Relaxed surfaces of BaPdGe3 (I4mm)

Miller indices refer to the conventional cell with roughly a = 4.6 Å, c = 10.4 Å. A slab's termination, or an adsorbate's site, needn't be the most stable one. Unless it was free, the lattice is the bulk crystal's, which may come from another functional.

A (100) slab (4 Ba, 12 Ge and 4 Pd atoms), relaxed in r2SCAN:
20
Lattice="4.5736 0 0 0 10.4255 0 0 0 22.6604" pbc="T T F"
Ge 2.287 7.808 7.832
Ba 0 10.38 7.798
Ge 2.287 2.642 7.971
Ge 0 6.357 7.985
Pd 0 3.788 8.109
Ge 2.287 1.069 10.091
Ge 0 2.516 10.184
Ge 0 7.775 10.177
Pd 2.287 8.867 10.173
Ba 2.287 5.216 10.251
Ba 0 0.004 12.409
Ge 2.287 2.562 12.483
Pd 0 3.654 12.487
Ge 2.287 7.729 12.476
Ge 0 6.282 12.569
Pd 2.287 9 14.551
Ge 2.287 1.145 14.676
Ge 0 7.855 14.689
Ge 0 2.595 14.829
Ba 2.287 5.167 14.862

A (100) slab with H added as an adsorbate (8 Ba, 24 Ge, 1 H and 8 Pd atoms), relaxed in r2SCAN with the first 20 atoms held:
41
Lattice="9.1472 0 0 0 10.4255 0 0 0 22.6604" pbc="T T F"
Ba 0 10.38 6.548
Ba 4.574 10.38 6.548
Ge 2.287 7.808 6.582
Ge 6.86 7.808 6.582
Ge 2.287 2.642 6.721
Ge 6.86 2.642 6.721
Ge 0 6.357 6.735
Ge 4.574 6.357 6.735
Pd 0 3.788 6.859
Pd 4.574 3.788 6.859
Ge 2.287 1.069 8.841
Ge 6.86 1.069 8.841
Ge 0 2.516 8.934
Ge 4.574 2.516 8.934
Ge 0 7.775 8.927
Ge 4.574 7.775 8.927
Pd 2.287 8.867 8.923
Pd 6.86 8.867 8.923
Ba 2.287 5.216 9.001
Ba 6.86 5.216 9.001
Ba 4.574 10.421 11.149
Ba 0 0 11.17
Ge 2.303 2.561 11.234
Ge 6.844 2.561 11.234
Pd 0 3.636 11.248
Pd 4.574 3.656 11.235
Ge 2.277 7.732 11.224
Ge 6.871 7.732 11.224
Ge 0 6.26 11.34
Ge 4.574 6.295 11.329
Pd 2.296 9.003 13.303
Pd 6.851 9.003 13.303
Ge 0 7.841 13.448
Ge 2.394 1.137 13.454
Ge 6.753 1.137 13.454
Ge 0 2.45 13.475
Ge 4.574 7.848 13.475
Ge 4.574 2.637 13.608
Ba 2.291 5.194 13.615
Ba 6.856 5.194 13.615
H 0 3.583 14.639

A (100) slab with H added as an adsorbate (8 Ba, 24 Ge, 1 H and 8 Pd atoms), relaxed in r2SCAN with the first 20 atoms held:
41
Lattice="9.1472 0 0 0 10.4255 0 0 0 22.6604" pbc="T T F"
Ba 0 10.38 6.548
Ba 4.574 10.38 6.548
Ge 2.287 7.808 6.582
Ge 6.86 7.808 6.582
Ge 2.287 2.642 6.721
Ge 6.86 2.642 6.721
Ge 0 6.357 6.735
Ge 4.574 6.357 6.735
Pd 0 3.788 6.859
Pd 4.574 3.788 6.859
Ge 2.287 1.069 8.841
Ge 6.86 1.069 8.841
Ge 0 2.516 8.934
Ge 4.574 2.516 8.934
Ge 0 7.775 8.927
Ge 4.574 7.775 8.927
Pd 2.287 8.867 8.923
Pd 6.86 8.867 8.923
Ba 2.287 5.216 9.001
Ba 6.86 5.216 9.001
Ba 4.574 0.025 11.142
Ge 2.284 2.559 11.243
Ge 6.864 2.559 11.243
Pd 0 3.646 11.244
Pd 4.574 3.639 11.236
Ge 2.338 7.713 11.209
Ge 6.809 7.713 11.209
Ba 0 10.414 11.185
Ge 0 6.286 11.283
Ge 4.574 6.271 11.314
Pd 2.33 8.99 13.302
Pd 6.817 8.99 13.302
Ge 2.321 1.144 13.437
Ge 6.826 1.144 13.437
Ge 0 7.94 13.429
Ge 4.574 7.859 13.418
Ge 0 2.591 13.576
Ge 4.574 2.613 13.611
Ba 2.281 5.163 13.602
Ba 6.866 5.163 13.602
H 0 6.62 14.396

A (100) slab with CO added as an adsorbate (8 Ba, 1 C, 24 Ge, 1 O and 8 Pd atoms), relaxed in r2SCAN with the first 20 atoms held:
42
Lattice="9.1472 0 0 0 10.4255 0 0 0 22.6604" pbc="T T F"
Ba 0 10.38 6.548
Ba 4.574 10.38 6.548
Ge 2.287 7.808 6.582
Ge 6.86 7.808 6.582
Ge 2.287 2.642 6.721
Ge 6.86 2.642 6.721
Ge 0 6.357 6.735
Ge 4.574 6.357 6.735
Pd 0 3.788 6.859
Pd 4.574 3.788 6.859
Ge 2.287 1.069 8.841
Ge 6.86 1.069 8.841
Ge 0 2.516 8.934
Ge 4.574 2.516 8.934
Ge 0 7.775 8.927
Ge 4.574 7.775 8.927
Pd 2.287 8.867 8.923
Pd 6.86 8.867 8.923
Ba 2.287 5.216 9.001
Ba 6.86 5.216 9.001
Ba 0.002 0.009 11.165
Ba 4.571 0.009 11.165
Ge 2.287 2.589 11.158
Ge 6.86 2.561 11.221
Pd 0.002 3.647 11.242
Pd 4.571 3.647 11.242
Ge 6.861 7.749 11.226
Ge 4.584 6.276 11.286
Ge 9.137 6.277 11.286
Ge 2.287 7.771 11.288
Ge 2.286 1.208 13.341
Pd 6.86 9.019 13.319
Ge 6.86 1.151 13.409
Ge 4.648 7.792 13.402
Ge 9.07 7.792 13.402
Pd 2.286 8.947 13.503
Ge 0.007 2.613 13.605
Ge 4.565 2.613 13.605
Ba 6.86 5.135 13.608
Ba 2.286 5.176 13.609
C 2.289 9.194 15.419
O 2.292 9.327 16.555

A (100) slab with CO added as an adsorbate (8 Ba, 1 C, 24 Ge, 1 O and 8 Pd atoms), relaxed in r2SCAN with the first 20 atoms held:
42
Lattice="9.1472 0 0 0 10.4255 0 0 0 22.6604" pbc="T T F"
Ba 0 10.38 6.548
Ba 4.574 10.38 6.548
Ge 2.287 7.808 6.582
Ge 6.86 7.808 6.582
Ge 2.287 2.642 6.721
Ge 6.86 2.642 6.721
Ge 0 6.357 6.735
Ge 4.574 6.357 6.735
Pd 0 3.788 6.859
Pd 4.574 3.788 6.859
Ge 2.287 1.069 8.841
Ge 6.86 1.069 8.841
Ge 0 2.516 8.934
Ge 4.574 2.516 8.934
Ge 0 7.775 8.927
Ge 4.574 7.775 8.927
Pd 2.287 8.867 8.923
Pd 6.86 8.867 8.923
Ba 2.287 5.216 9.001
Ba 6.86 5.216 9.001
Ba 4.606 10.389 11.102
Ba 0.021 0.022 11.169
Ge 6.823 2.551 11.247
Pd 4.566 3.676 11.214
Ge 2.249 7.723 11.208
Ge 6.885 7.74 11.205
Ge 2.288 2.568 11.29
Pd 9.129 3.63 11.254
Ge 4.556 6.313 11.319
Ge 9.135 6.264 11.318
Pd 2.295 8.985 13.291
Pd 6.857 8.967 13.304
Ge 2.674 1.065 13.427
Ge 0.027 7.832 13.428
Ge 6.827 1.064 13.475
Ge 4.773 2.578 13.524
Ge 4.551 7.872 13.46
Ge 8.694 2.751 13.589
Ba 2.277 5.188 13.669
Ba 6.768 5.332 13.656
C 1.393 2.29 14.385
O 1.73 3.058 15.287
